Relaxed structures from a DFT study of these cases:
- a Si vacancy with added 2 H near the interface of HfO2/SiO2 on Si0.75Ge0.25(001) strained to Si
- a Si vacancy near the interface of HfO2/SiO2 on Si0.75Ge0.25(001) strained to Si

They can include metastable forms and reference structures, such as a clean host or a free molecule. Learned potentials proposed many of the starting structures, and made any amorphous part.

A periodic cell (Ge22H6Hf33O130Si99, charge -2), relaxed in r2SCAN:
290
Lattice="10.8885 0 0 0 10.8885 0 1.0626 -0.3853 38.1647" pbc="T T T"
O 2.843 2.772 0.048
O 8.314 8.136 0.098
Si 4.047 3.87 0.223
Si 9.476 9.276 0.203
Si 1.599 1.754 0.333
Si 2.001 7.068 0.301
Si 4.072 9.394 0.284
Si 7.207 6.987 0.406
Si 7.503 1.806 0.493
Si 9.143 3.575 0.489
Ge 2.833 0.064 1.546
Si 0.245 8.147 1.5
Si 8.514 0.054 1.638
Si 5.676 2.782 1.601
Si 3.07 5.513 1.64
Ge 5.592 8.189 1.634
Ge 8.306 5.397 1.736
Ge 0.072 2.763 1.766
Si 4.301 1.389 2.942
Ge 1.56 4.219 3.005
Si 9.811 6.799 2.966
Si 1.521 9.53 2.973
Ge 7.024 9.619 2.98
Si 6.911 4.094 3.131
Si 4.336 6.812 3.113
Si 9.769 1.298 3.175
Si 5.621 0.057 4.378
Ge 2.941 2.747 4.365
Si 8.341 2.717 4.425
Si 0.204 5.519 4.44
Si 2.912 8.208 4.373
Ge 8.409 8.166 4.359
Si 0.26 -0.039 4.474
Si 5.649 5.474 4.514
Si 1.596 1.375 5.801
Si 6.986 1.372 5.771
Si 4.258 4.119 5.803
Si 9.724 4.105 5.772
Si 7.04 6.828 5.822
Si 1.567 6.866 5.767
Si 9.748 9.526 5.789
Si 4.286 9.566 5.764
Si 0.206 2.742 7.137
Si 5.658 8.206 7.146
Ge 8.371 0.007 7.163
Si 2.967 0.051 7.174
Ge 5.617 2.726 7.155
Ge 2.902 5.501 7.184
Si 8.407 5.478 7.179
Ge 11.074 8.157 7.194
Si 9.777 1.38 8.535
Si 1.504 4.119 8.54
Si 4.317 6.869 8.549
Si 4.293 1.38 8.595
Ge 7.003 4.124 8.558
Si 9.718 6.805 8.617
Si 7.012 9.513 8.561
Ge 1.577 9.579 8.568
Si 5.691 0 9.915
Ge 8.395 2.701 9.941
Si 2.902 2.804 9.869
Si 5.637 5.518 9.925
Si 11.068 0.018 9.957
Si 11.073 5.455 9.983
Ge 2.967 8.207 10.003
Si 8.36 8.178 9.979
Si 1.605 1.395 11.194
Si 4.187 4.237 11.243
Si 7.085 1.257 11.319
Si 9.676 4.124 11.332
Si 6.997 6.806 11.334
Si 4.373 9.609 11.345
Si 1.529 6.842 11.355
Si 9.708 9.546 11.384
H 6.249 2.162 12.127
H 4.98 3.356 12.127
Ge 3.105 0.25 12.644
Ge 11.063 2.667 12.559
Si 2.939 5.571 12.715
Si 11.096 8.206 12.735
Si 8.352 -0.032 12.832
Ge 8.232 5.372 12.795
Ge 5.683 8.19 12.764
Ge 1.604 4.038 13.91
Si 1.694 9.644 13.856
Si 9.756 1.356 14.094
Si 6.809 3.907 14.15
Si 9.724 6.82 14.06
Si 4.558 1.504 14.151
Si 4.264 6.876 14.205
Ge 7.007 9.532 14.379
Si 2.728 2.434 15.232
Si 10.932 5.2 15.225
Si 0.564 0.2 15.292
Si 8.662 3.049 15.314
Si 3.269 8.752 15.341
Si 5.915 5.684 15.434
Si 5.007 10.446 15.43
Si 8.247 7.824 15.613
O 1.559 1.405 15.785
O 9.849 4.099 15.85
O 7.041 6.778 15.932
H 0.804 5.837 16.327
O 3.075 3.305 16.586
O 8.179 2.229 16.674
O 11.191 10.248 16.703
O 2.465 8.619 16.823
O 5.15 5.373 16.872
H 5.314 10.696 16.876
O 8.9 8.079 17.129
Si 1.276 9.353 17.652
Si 2.602 3.381 18.11
Si 7.869 2.711 18.165
O 6.467 3.52 18.175
O 10.037 5.912 18.187
O 1.073 3.965 18.259
Si 5.309 4.644 18.276
Si 9.79 7.505 18.347
O 11.216 8.263 18.403
O 9.224 3.465 18.709
O 2.695 1.91 18.767
O 3.82 4.226 18.814
Si 10.507 4.484 18.797
O 1.966 10.251 18.83
O 7.512 1.458 19.113
O 5.923 5.593 19.462
Si 2.066 0.743 19.655
O 9.011 7.731 19.804
O 0.56 1.257 20.04
O 6.677 10.052 20.145
Si 7.545 0.527 20.403
O 10.735 4.732 20.386
O 9.129 0.214 20.654
O 2.913 0.556 21.028
Si 6.369 5.17 20.953
Si 10.402 1.01 21.212
O 7.816 4.528 21.261
Si 9.191 7.969 21.39
Hf 5.997 8.766 21.44
O 5.275 4.132 21.599
O 6.358 6.631 21.691
O 7.065 1.204 21.789
O 3.242 5.739 21.832
O 10.34 8.94 21.798
Hf 9.715 4.446 21.961
O 10.035 2.393 22.065
O 4.146 8.212 22.072
O 7.838 8.533 22.215
O 2.829 3.128 22.325
Si 3.879 4.342 22.345
O 9.324 6.56 22.256
O 1.544 7.682 22.318
O 11.082 0.272 22.494
Si 3.005 7.165 22.537
O 5.415 10.235 22.722
Hf 3.126 1.016 22.923
O 11.278 4.793 23.309
Hf 0.693 9.223 23.292
Hf 7.568 6.599 23.482
O 2.591 9.939 23.452
Hf 6.575 0.827 23.667
O 4.892 1.924 23.718
O 1.588 1.8 23.909
O 3.835 4.567 24.01
O 6.455 4.973 23.99
Hf 10.432 1.528 24.102
O 8.846 4.844 24.124
O 8.403 1.961 24.163
O 3.333 7.177 24.214
O 5.872 7.579 24.22
Hf 1.836 3.812 24.329
Hf 4.443 9.167 24.271
O 11.452 7.816 24.827
Hf 10.418 6.019 24.879
O 8.713 7.433 24.942
O 10.628 10.59 24.891
O 6.213 10.125 25.043
Hf 5.028 5.896 25.147
O 3.712 0.316 25.225
Hf 7.495 3.581 25.169
O 10.986 3.053 25.418
O 1.365 5.465 25.624
O 6.566 1.652 25.69
Hf 4.523 2.177 25.849
O 2.703 3.001 26.067
O 5.578 3.99 26.11
Hf 2.146 7.3 26.167
O 3.707 8.75 26.184
O 6.687 6.256 26.49
O 3.746 6.001 26.672
O 8.595 9.755 26.676
O 9.781 5.982 26.762
Hf 6.805 -0.255 26.899
Hf 8.287 7.571 26.931
Hf 10.514 10.402 26.941
O 1.449 0.758 27.013
O 1.274 9.105 27.027
O 7.988 3.739 27.065
Hf 3.021 10.457 27.054
O 9.918 1.434 27.195
Hf 0.933 2.698 27.308
O 4.689 0.892 27.511
O 6.489 8.804 27.712
Hf 6.5 4.899 28.049
O 1.933 6.888 28.23
O 9.966 7.933 28.172
O 7.259 1.119 28.343
O 10.381 3.898 28.356
Hf 8.868 2.479 28.529
O 2.225 3.781 28.48
O 4.885 3.682 28.646
Hf 3.375 5.456 28.654
O 8.017 6.153 28.707
Hf 9.949 5.841 28.896
O 5.215 6.385 29.006
O 2.763 9.702 29.027
O 10.61 10.319 29.031
Hf 0.825 8.496 29.131
Hf 5.584 1.868 29.345
O 0.915 1.853 29.509
Hf 5.756 8.321 29.538
O 7.288 3.451 29.557
O 5.401 10.476 29.816
O 3.716 1.493 30.047
O 11.055 6.923 30.268
O 9.268 1.864 30.427
Hf 2.348 2.957 30.354
O 2.887 5.103 30.541
O 7.373 8.194 30.518
Hf 10.89 0.475 30.738
Hf 3.597 10.35 30.674
O 9.528 4.648 30.888
O 4.396 8.459 31.044
O 0.907 9.345 31.043
O 5.839 2.49 31.388
Hf 7.916 3.227 31.544
O 1.938 0.837 31.755
O 1.043 3.668 31.809
Si 10.563 4.484 32.108
Si 7.7 8.389 32.087
O 3.491 3.365 32.224
O 7.062 4.916 32.217
Hf 11.154 7.852 32.297
O 9.869 0.08 32.431
O 2.38 7.196 32.412
O 9.16 7.826 32.351
O 7.452 9.936 32.463
Hf 2.499 5.166 32.616
Si 4.823 2.586 32.665
O 7.792 1.688 32.775
O 11.222 5.795 32.773
O 6.489 7.575 32.903
O 3.202 9.821 32.855
O 4.253 1.099 33.03
Si 8.396 0.232 33.075
Si 2.739 0.46 33.144
O 4.714 5.928 33.089
Hf 4.042 7.934 33.112
O 9.74 3.57 33.205
Si 6.364 5.922 33.238
O 5.433 3.305 33.995
O 11.181 8.712 34.08
O 1.913 0.766 34.459
O 2.432 5.179 34.575
O 7.176 5.823 34.648
O 8.247 0.05 34.696
Si 9.965 3.42 34.872
O 3.404 7.591 34.964
O 11.496 2.871 35.192
O 8.77 2.491 35.397
O 9.626 4.902 35.403
O 9.247 7.456 35.376
O 3.475 2.533 35.457
Si 5.102 2.788 35.528
Si 10.744 8.129 35.517
Si 1.945 1.95 35.583
Si 8.477 6.049 35.613
Si 2.428 6.431 35.601
Si 7.791 1.224 35.713
O 6.179 1.551 35.653
O 11.805 6.958 35.856
O 5.438 3.788 36.768
O 10.81 9.202 36.758
O 1.853 1.262 37.04
O 2.835 5.864 37.065
O 7.864 5.976 37.108
O 8.121 0.761 37.209
H 5.784 9.579 37.235
H 10.692 3.615 37.325
O 4.023 7.91 37.957

A periodic cell (Ge22H6Hf33O130Si99, charge -2), relaxed in r2SCAN:
290
Lattice="10.8885 0 0 0 10.8885 0 1.0626 -0.3853 38.1647" pbc="T T T"
O 2.834 2.776 0.035
O 8.306 8.141 0.088
Si 4.037 3.875 0.223
Si 9.467 9.281 0.204
Si 1.592 1.759 0.331
Si 1.992 7.072 0.304
Si 4.064 9.395 0.282
Si 7.2 6.993 0.407
Si 7.495 1.813 0.493
Si 9.137 3.579 0.487
Ge 2.825 0.067 1.543
Si 0.236 8.153 1.501
Si 8.504 0.059 1.638
Si 5.667 2.79 1.596
Si 3.06 5.515 1.642
Ge 5.584 8.191 1.634
Ge 8.302 5.402 1.732
Ge 0.067 2.768 1.765
Si 4.293 1.396 2.935
Ge 1.553 4.221 3.01
Si 9.805 6.803 2.967
Si 1.514 9.533 2.973
Ge 7.015 9.623 2.98
Si 6.905 4.1 3.126
Si 4.328 6.815 3.114
Si 9.761 1.303 3.174
Si 5.608 0.063 4.373
Ge 2.937 2.749 4.365
Si 8.334 2.723 4.422
Si 0.196 5.522 4.444
Si 2.905 8.211 4.375
Ge 8.4 8.169 4.358
Si 0.253 -0.034 4.473
Si 5.643 5.475 4.513
Si 1.587 1.38 5.802
Si 6.975 1.379 5.764
Si 4.256 4.119 5.804
Si 9.715 4.107 5.775
Si 7.031 6.834 5.821
Si 1.565 6.864 5.77
Si 9.741 9.529 5.785
Si 4.277 9.576 5.762
Si 0.208 2.754 7.139
Si 5.64 8.205 7.14
Ge 8.36 0.013 7.152
Si 2.961 0.062 7.177
Ge 5.613 2.727 7.163
Ge 2.901 5.497 7.187
Si 8.392 5.48 7.18
Ge 11.068 8.161 7.19
Si 9.769 1.384 8.52
Si 6.998 9.518 8.545
Si 4.275 1.396 8.606
Si 1.534 4.098 8.555
Ge 6.977 4.147 8.568
Si 4.327 6.848 8.553
Si 9.714 6.805 8.612
Ge 1.572 9.582 8.565
Si 5.677 0 9.903
Si 11.056 0.027 9.945
Ge 8.379 2.703 9.92
Si 2.974 2.861 9.932
Si 5.551 5.449 9.973
Si 11.094 5.457 9.96
Ge 2.961 8.186 9.984
Si 8.344 8.183 9.96
Si 1.606 1.412 11.155
Si 7.059 1.275 11.305
Si 9.705 4.105 11.291
Si 6.95 6.812 11.281
Si 4.36 9.591 11.323
Si 4.401 4.021 11.43
Si 1.55 6.816 11.359
Si 9.69 9.551 11.372
H 6.157 2.192 12.03
Ge 3.039 0.196 12.598
Ge 11.083 2.671 12.557
Si 3.007 5.493 12.631
Ge 8.315 5.461 12.688
Si 11.088 8.195 12.715
Si 8.321 -0.02 12.817
Ge 5.675 8.186 12.759
H 6.134 3.118 13.756
Ge 1.635 4.051 13.894
Si 1.67 9.617 13.869
Si 9.773 1.329 14.065
Si 4.457 1.431 14.092
Si 9.733 6.822 14.087
Si 4.214 6.867 14.163
Si 7.074 4.166 14.285
Ge 6.99 9.55 14.371
Si 2.696 2.411 15.223
Si 10.988 5.209 15.228
Si 0.554 0.184 15.3
Si 3.254 8.725 15.342
Si 8.798 3.006 15.368
Si 4.971 10.428 15.42
Si 5.855 5.799 15.467
Si 8.239 7.864 15.616
O 1.505 1.418 15.806
O 9.949 4.078 15.897
O 7.006 6.854 15.966
H 0.846 5.877 16.322
O 3.083 3.275 16.578
O 8.245 2.2 16.7
O 11.182 10.232 16.713
O 2.451 8.597 16.829
O 5.115 5.42 16.89
H 5.268 10.708 16.863
O 8.913 8.092 17.128
Si 1.273 9.342 17.659
Si 2.608 3.365 18.1
O 6.489 3.547 18.089
Si 7.88 2.722 18.17
O 10.04 5.914 18.179
O 1.086 3.967 18.262
Si 5.312 4.644 18.267
Si 9.79 7.506 18.349
O 11.215 8.261 18.426
O 9.228 3.477 18.725
O 2.693 1.901 18.773
O 3.834 4.201 18.806
Si 10.519 4.491 18.795
O 1.97 10.244 18.832
O 7.477 1.499 19.137
O 5.935 5.569 19.462
Si 2.062 0.735 19.658
O 8.999 7.726 19.802
O 11.443 1.25 20.039
O 6.664 10.068 20.149
Si 7.531 0.545 20.411
O 10.743 4.747 20.384
O 9.116 0.231 20.644
O 2.905 0.552 21.035
Si 6.369 5.169 20.961
Si 10.393 1.016 21.21
O 7.816 4.53 21.273
Si 9.187 7.972 21.385
Hf 5.992 8.776 21.443
O 5.272 4.134 21.605
O 6.354 6.637 21.685
O 7.057 1.213 21.802
O 3.24 5.743 21.83
O 10.337 8.945 21.787
Hf 9.72 4.454 21.958
O 10.034 2.401 22.062
O 4.141 8.218 22.069
O 7.834 8.539 22.212
O 2.827 3.131 22.328
Si 3.874 4.347 22.347
O 9.322 6.566 22.256
O 1.539 7.686 22.316
O 11.064 0.274 22.495
Si 3.001 7.169 22.535
O 5.405 10.244 22.727
Hf 3.123 1.018 22.927
O 11.277 4.799 23.31
Hf 0.685 9.226 23.289
Hf 7.566 6.604 23.48
O 2.582 9.941 23.456
Hf 6.567 0.832 23.678
O 4.886 1.931 23.728
O 1.583 1.802 23.907
O 3.828 4.576 24.011
O 6.452 4.98 23.987
Hf 10.426 1.531 24.103
O 8.844 4.849 24.124
O 8.398 1.964 24.165
O 3.329 7.183 24.212
O 5.868 7.585 24.217
Hf 1.832 3.814 24.331
Hf 4.436 9.17 24.273
O 11.447 7.819 24.825
Hf 10.413 6.022 24.881
O 8.708 7.437 24.942
O 10.62 10.593 24.891
O 6.207 10.128 25.048
Hf 5.025 5.902 25.145
O 3.706 0.32 25.225
Hf 7.494 3.588 25.168
O 10.983 3.056 25.418
O 1.361 5.468 25.626
O 6.564 1.655 25.696
Hf 4.523 2.181 25.859
O 2.701 3.001 26.065
O 5.575 3.993 26.103
Hf 2.142 7.303 26.166
O 3.702 8.755 26.185
O 6.682 6.26 26.489
O 3.743 6.005 26.669
O 8.589 9.758 26.678
O 9.775 5.986 26.762
Hf 6.802 -0.253 26.905
Hf 8.283 7.573 26.932
Hf 10.509 10.406 26.942
O 1.443 0.76 27.009
O 1.268 9.108 27.026
O 7.983 3.744 27.064
Hf 3.013 10.46 27.056
O 9.912 1.437 27.195
Hf 0.927 2.7 27.311
O 4.682 0.887 27.51
O 6.478 8.809 27.712
Hf 6.495 4.902 28.049
O 1.931 6.893 28.229
O 9.96 7.936 28.172
O 7.253 1.123 28.345
O 10.377 3.902 28.354
Hf 8.864 2.484 28.532
O 2.222 3.783 28.477
O 4.884 3.674 28.633
Hf 3.368 5.459 28.653
O 8.011 6.158 28.705
Hf 9.943 5.844 28.9
O 5.21 6.384 29.006
O 2.759 9.708 29.026
O 10.605 10.322 29.03
Hf 0.819 8.5 29.133
Hf 5.581 1.871 29.353
O 0.91 1.856 29.503
Hf 5.748 8.321 29.54
O 7.285 3.456 29.557
O 5.397 10.481 29.819
O 3.711 1.498 30.045
O 11.053 6.924 30.265
O 9.265 1.87 30.426
Hf 2.341 2.961 30.354
O 2.885 5.104 30.538
O 7.365 8.195 30.516
Hf 10.885 0.478 30.739
Hf 3.593 10.355 30.677
O 9.523 4.656 30.884
O 4.388 8.463 31.041
O 0.9 9.348 31.042
O 5.832 2.497 31.387
Hf 7.912 3.234 31.549
O 1.931 0.842 31.751
O 1.035 3.673 31.805
Si 10.557 4.49 32.106
Si 7.694 8.391 32.086
O 3.483 3.367 32.223
O 7.054 4.922 32.214
O 9.155 7.827 32.345
Hf 11.148 7.857 32.301
O 9.863 0.084 32.428
O 2.374 7.199 32.41
O 7.448 9.938 32.458
Hf 2.493 5.17 32.619
Si 4.816 2.59 32.666
O 7.784 1.689 32.767
O 11.216 5.799 32.771
O 6.482 7.579 32.901
O 3.192 9.825 32.851
O 4.246 1.1 33.02
Si 8.389 0.234 33.074
Si 2.731 0.464 33.143
O 4.707 5.932 33.086
Hf 4.034 7.938 33.117
O 9.728 3.576 33.199
Si 6.357 5.925 33.238
O 5.427 3.309 33.993
O 11.171 8.72 34.079
O 1.904 0.77 34.455
O 2.426 5.185 34.573
O 7.168 5.827 34.645
O 8.237 0.054 34.693
Si 9.956 3.424 34.87
O 3.395 7.595 34.962
O 11.487 2.875 35.181
O 3.466 2.536 35.446
O 8.758 2.495 35.386
O 9.617 4.908 35.395
O 9.237 7.462 35.369
Si 5.093 2.792 35.53
Si 10.733 8.135 35.518
O 6.169 1.554 35.648
Si 1.936 1.954 35.581
Si 8.469 6.054 35.614
Si 2.418 6.434 35.604
Si 7.782 1.228 35.713
O 11.794 6.961 35.847
O 5.429 3.795 36.764
O 10.803 9.207 36.756
O 1.843 1.268 37.036
O 2.823 5.867 37.066
O 7.857 5.98 37.106
O 8.116 0.767 37.206
H 5.775 9.577 37.231
H 10.681 3.611 37.318
O 4.016 7.91 37.952

A periodic cell (Ge22H6Hf33O130Si99), relaxed in r2SCAN:
290
Lattice="10.8885 0 0 0 10.8885 0 1.0626 -0.3853 38.1647" pbc="T T T"
O 2.849 2.768 0.073
O 8.321 8.129 0.125
Si 4.054 3.867 0.217
Si 9.482 9.27 0.198
Si 1.603 1.75 0.325
Si 2.006 7.06 0.29
Si 4.081 9.389 0.272
Si 7.212 6.977 0.401
Si 7.511 1.799 0.48
Si 9.152 3.569 0.48
Ge 2.841 0.058 1.534
Si 0.252 8.139 1.491
Si 8.523 0.05 1.63
Si 5.686 2.776 1.591
Si 3.076 5.508 1.633
Ge 5.596 8.181 1.625
Ge 8.31 5.384 1.73
Ge 0.075 2.753 1.761
Si 4.31 1.383 2.927
Si 9.818 6.788 2.949
Ge 1.565 4.213 2.99
Si 1.531 9.521 2.957
Ge 7.031 9.611 2.962
Si 6.92 4.08 3.124
Si 4.342 6.806 3.102
Si 9.777 1.288 3.168
Ge 2.945 2.741 4.346
Ge 8.415 8.155 4.337
Si 5.631 0.05 4.359
Si 8.352 2.704 4.417
Si 0.207 5.509 4.425
Si 2.919 8.201 4.359
Si 5.653 5.461 4.498
Si 0.273 10.838 4.459
Si 1.57 6.857 5.745
Si 4.296 9.564 5.741
Si 1.606 1.367 5.784
Si 7 1.355 5.758
Si 4.26 4.11 5.785
Si 9.735 4.093 5.76
Si 7.049 6.812 5.796
Si 9.76 9.509 5.763
Ge 8.392 -0.016 7.143
Si 0.218 2.731 7.124
Ge 5.622 2.713 7.127
Si 5.668 8.195 7.106
Si 2.981 0.047 7.154
Ge 2.9 5.494 7.162
Si 8.412 5.463 7.159
Ge 11.08 8.144 7.172
Si 9.793 1.359 8.517
Si 1.514 4.108 8.528
Ge 6.998 4.11 8.53
Si 4.312 6.88 8.505
Si 7.037 9.472 8.525
Ge 1.584 9.575 8.534
Si 4.312 1.371 8.576
Si 9.727 6.784 8.591
Si 5.718 -0.04 9.858
Si 11.101 0.009 9.944
Ge 8.389 2.673 9.905
Si 2.93 2.806 9.857
Si 5.626 5.53 9.867
Si 11.066 5.433 9.965
Si 8.378 8.143 9.964
Ge 2.967 8.209 9.974
Si 1.641 1.404 11.184
Si 4.192 4.282 11.22
Si 7.113 1.186 11.277
Si 9.663 4.075 11.303
Si 1.531 6.831 11.311
Si 6.982 6.769 11.305
Si 9.736 9.522 11.346
Si 4.408 9.597 11.306
H 6.192 2.032 12.057
H 5.071 3.454 12.075
Ge 11.069 2.647 12.541
Ge 3.215 0.301 12.607
Si 2.923 5.595 12.711
Ge 5.694 8.171 12.736
Si 11.108 8.182 12.696
Si 8.388 -0.086 12.812
Ge 8.137 5.246 12.75
Si 1.749 9.672 13.831
Ge 1.557 4.069 13.886
Si 9.671 6.755 14.015
Si 9.789 1.31 14.069
Si 4.24 6.935 14.194
Si 4.672 1.644 14.308
Ge 7.037 9.474 14.347
Si 6.632 3.718 14.359
Si 2.741 2.582 15.25
Si 10.836 5.15 15.21
Si 0.631 0.217 15.266
Si 8.625 2.864 15.365
Si 3.301 8.843 15.363
Si 5.755 5.668 15.484
Si 5.142 10.491 15.47
Si 8.217 7.73 15.594
O 1.73 1.365 15.671
O 9.688 4.072 15.753
O 7.079 6.576 15.807
H 0.676 5.763 16.339
O 3.019 3.406 16.618
O 11.239 10.308 16.679
O 8.226 2.088 16.753
O 2.496 8.691 16.821
O 5.047 5.478 16.946
H 5.484 10.714 16.906
O 8.841 8.002 17.098
Si 1.276 9.387 17.663
O 6.476 3.573 17.965
Si 7.845 2.72 18.194
Si 2.579 3.389 18.169
O 10.033 5.906 18.187
O 1.054 3.972 18.296
Si 5.304 4.647 18.301
Si 9.764 7.494 18.343
O 11.183 8.271 18.31
O 2.667 1.883 18.725
O 9.204 3.483 18.692
O 3.837 4.182 18.858
Si 10.488 4.494 18.852
O 1.935 10.253 18.864
O 7.371 1.574 19.207
O 5.97 5.539 19.474
Si 2.057 0.753 19.693
O 8.999 7.754 19.782
O 0.564 1.29 20.068
O 6.649 10.089 20.159
Si 7.514 0.561 20.442
O 10.715 4.75 20.42
O 9.117 0.279 20.574
O 2.925 0.577 21.04
Si 6.38 5.178 20.998
Si 10.376 1.038 21.221
O 7.819 4.52 21.283
Si 9.188 7.992 21.38
Hf 5.986 8.808 21.485
O 5.274 4.148 21.621
O 6.371 6.661 21.68
O 10.36 8.952 21.741
O 3.244 5.754 21.831
O 7.09 1.196 21.855
Hf 9.704 4.461 22.021
O 4.135 8.23 22.046
O 10.018 2.415 22.076
O 9.308 6.583 22.239
O 7.849 8.574 22.213
O 2.839 3.138 22.34
O 1.538 7.691 22.317
Si 3.875 4.362 22.366
O 11.017 0.274 22.503
Si 3.003 7.182 22.536
O 5.373 10.281 22.753
Hf 3.142 1.029 22.956
O 11.286 4.816 23.325
Hf 0.678 9.229 23.287
Hf 7.575 6.642 23.499
O 2.568 9.953 23.454
Hf 6.568 0.841 23.729
O 4.894 1.957 23.762
O 1.579 1.803 23.899
O 3.825 4.6 24.022
O 6.463 5.012 23.985
Hf 10.423 1.53 24.128
O 8.852 4.868 24.124
O 8.4 1.983 24.19
O 3.336 7.206 24.212
O 5.87 7.618 24.205
Hf 1.835 3.819 24.345
Hf 4.422 9.19 24.297
O 11.455 7.823 24.826
Hf 10.423 6.031 24.908
O 10.622 10.591 24.9
O 8.722 7.453 24.957
Hf 5.031 5.922 25.148
O 6.208 10.135 25.07
O 3.707 0.328 25.225
Hf 7.493 3.607 25.18
O 10.99 3.065 25.426
O 1.37 5.473 25.643
O 6.57 1.664 25.728
Hf 4.532 2.194 25.895
O 2.706 3.001 26.068
O 5.577 4.007 26.091
Hf 2.147 7.31 26.177
O 3.706 8.765 26.2
O 6.691 6.263 26.487
O 3.752 6.018 26.673
O 8.589 9.763 26.695
O 9.777 5.987 26.779
Hf 6.802 -0.257 26.936
O 1.443 0.765 27.011
Hf 8.286 7.58 26.952
O 1.268 9.109 27.034
Hf 10.509 10.41 26.955
O 7.987 3.75 27.072
Hf 3.007 10.465 27.071
O 9.913 1.443 27.198
Hf 0.927 2.704 27.324
O 4.681 0.875 27.521
O 6.485 8.797 27.724
Hf 6.498 4.905 28.055
O 1.936 6.895 28.237
O 9.96 7.936 28.188
O 7.259 1.12 28.363
O 10.379 3.904 28.367
Hf 8.866 2.486 28.542
O 2.23 3.78 28.483
O 4.895 3.65 28.608
Hf 3.365 5.461 28.654
O 8.009 6.163 28.714
Hf 9.941 5.844 28.918
O 5.212 6.371 29.013
O 2.757 9.711 29.032
O 10.608 10.324 29.038
Hf 0.822 8.501 29.142
Hf 5.589 1.87 29.367
O 0.915 1.855 29.508
O 7.288 3.46 29.566
Hf 5.756 8.309 29.554
O 5.401 10.466 29.819
O 3.721 1.493 30.059
O 11.058 6.924 30.277
O 9.269 1.873 30.436
Hf 2.348 2.955 30.362
O 2.9 5.097 30.542
O 7.373 8.185 30.53
Hf 10.89 0.478 30.747
Hf 3.6 10.348 30.681
O 9.525 4.657 30.895
O 4.39 8.453 31.048
O 0.905 9.349 31.05
O 5.839 2.494 31.397
Hf 7.918 3.232 31.556
O 1.937 0.843 31.761
O 1.042 3.675 31.809
Si 10.563 4.491 32.113
Si 7.698 8.39 32.099
O 3.487 3.364 32.234
O 7.061 4.919 32.226
Hf 11.152 7.854 32.302
O 9.868 0.08 32.435
O 2.38 7.198 32.419
O 9.159 7.83 32.367
O 7.448 9.939 32.463
Hf 2.5 5.17 32.617
Si 4.821 2.586 32.672
O 7.791 1.692 32.786
O 11.221 5.798 32.783
O 6.485 7.579 32.915
O 3.201 9.822 32.858
O 4.253 1.1 33.04
Si 8.393 0.232 33.076
Si 2.739 0.461 33.148
O 4.711 5.928 33.097
Hf 4.041 7.936 33.119
O 9.74 3.57 33.208
Si 6.36 5.924 33.244
O 5.434 3.306 34.001
O 11.189 8.709 34.09
O 1.915 0.766 34.465
O 2.426 5.173 34.579
O 8.247 0.045 34.699
O 7.173 5.823 34.656
Si 9.966 3.418 34.871
O 3.402 7.589 34.974
O 11.495 2.87 35.204
O 8.775 2.489 35.41
O 9.627 4.897 35.411
O 9.248 7.454 35.393
O 3.477 2.532 35.476
Si 5.104 2.786 35.528
Si 10.747 8.122 35.519
Si 1.945 1.951 35.582
Si 8.479 6.045 35.61
Si 2.426 6.425 35.599
Si 7.792 1.221 35.709
O 6.181 1.551 35.666
O 11.807 6.956 35.88
O 5.441 3.786 36.774
O 10.809 9.199 36.765
O 1.853 1.262 37.045
O 2.84 5.852 37.066
O 7.867 5.968 37.113
O 8.122 0.751 37.209
H 5.798 9.573 37.229
H 10.715 3.624 37.329
O 4.028 7.906 37.962
